Relaxed structures: Fm-3m Rh(111) on Fddd TiSi2(001)

3 cells of Rh(111) on 1 of TiSi2(001), with [11-2] along [110]; the film is strained by +2.8% and +2.2% in the plane and −1.2% along its normal. The learned potential PET-MAD placed the film on the substrate, for up to three pairs of terminations. DFT then relaxed up to 6 Å on each side of the interface, with the rest of the substrate held and the rest of the film rigid, and the same atoms of each slab alone.

The interface (Rh18Si12Ti6), relaxed in r2SCAN+rVV10:
36
Lattice="4.7565 0 0 2.3574 4.1312 0 0 0 38.4" pbc="T T F"
Si 2.381 1.488 7.583
Si 4.732 2.642 7.585
Ti 7.11 4.13 7.561
Si 4.777 1.376 9.691
Si 2.334 2.752 9.69
Ti 4.735 4.131 9.664
Si 1.158 0.661 11.796
Ti 3.556 2.065 11.799
Si 5.951 3.47 11.796
Si 3.513 0.657 13.917
Ti 5.923 2.061 13.912
Si 3.574 3.466 13.924
Si 2.382 1.408 16.033
Si 4.69 2.697 16.041
Ti 7.089 4.119 16.066
Ti 4.802 4.117 18.108
Si 4.834 1.343 18.266
Si 2.416 2.799 18.273
Rh 3.288 1.414 20.089
Rh 5.655 2.787 20.125
Rh 0.924 0.038 20.172
Rh 2.535 0.038 22.357
Rh 4.876 1.418 22.36
Rh 2.498 2.79 22.358
Rh 4.091 0.038 24.501
Rh 1.716 1.415 24.491
Rh 4.083 2.798 24.491
Rh 0.923 0.038 26.661
Rh 3.295 1.415 26.661
Rh 5.666 2.792 26.661
Rh 2.507 0.031 28.8
Rh 4.878 1.408 28.8
Rh 2.493 2.785 28.8
Rh 4.096 0.027 30.898
Rh 1.711 1.404 30.898
Rh 4.082 2.781 30.898

The strained slab of Fm-3m Rh(111) alone (Rh18), relaxed in r2SCAN+rVV10:
18
Lattice="4.7565 0 0 2.3574 4.1312 0 0 0 24" pbc="T T F"
Rh 0.895 0.018 6.674
Rh 3.266 1.395 6.674
Rh 5.637 2.772 6.674
Rh 2.48 0.016 8.771
Rh 4.851 1.393 8.771
Rh 2.466 2.77 8.771
Rh 4.066 0.015 10.91
Rh 1.681 1.392 10.91
Rh 4.052 2.769 10.91
Rh 0.9 0.013 13.089
Rh 3.271 1.39 13.089
Rh 5.642 2.767 13.089
Rh 2.484 0.006 15.229
Rh 4.855 1.383 15.229
Rh 2.47 2.76 15.229
Rh 4.073 0.002 17.326
Rh 1.687 1.379 17.326
Rh 4.059 2.756 17.326
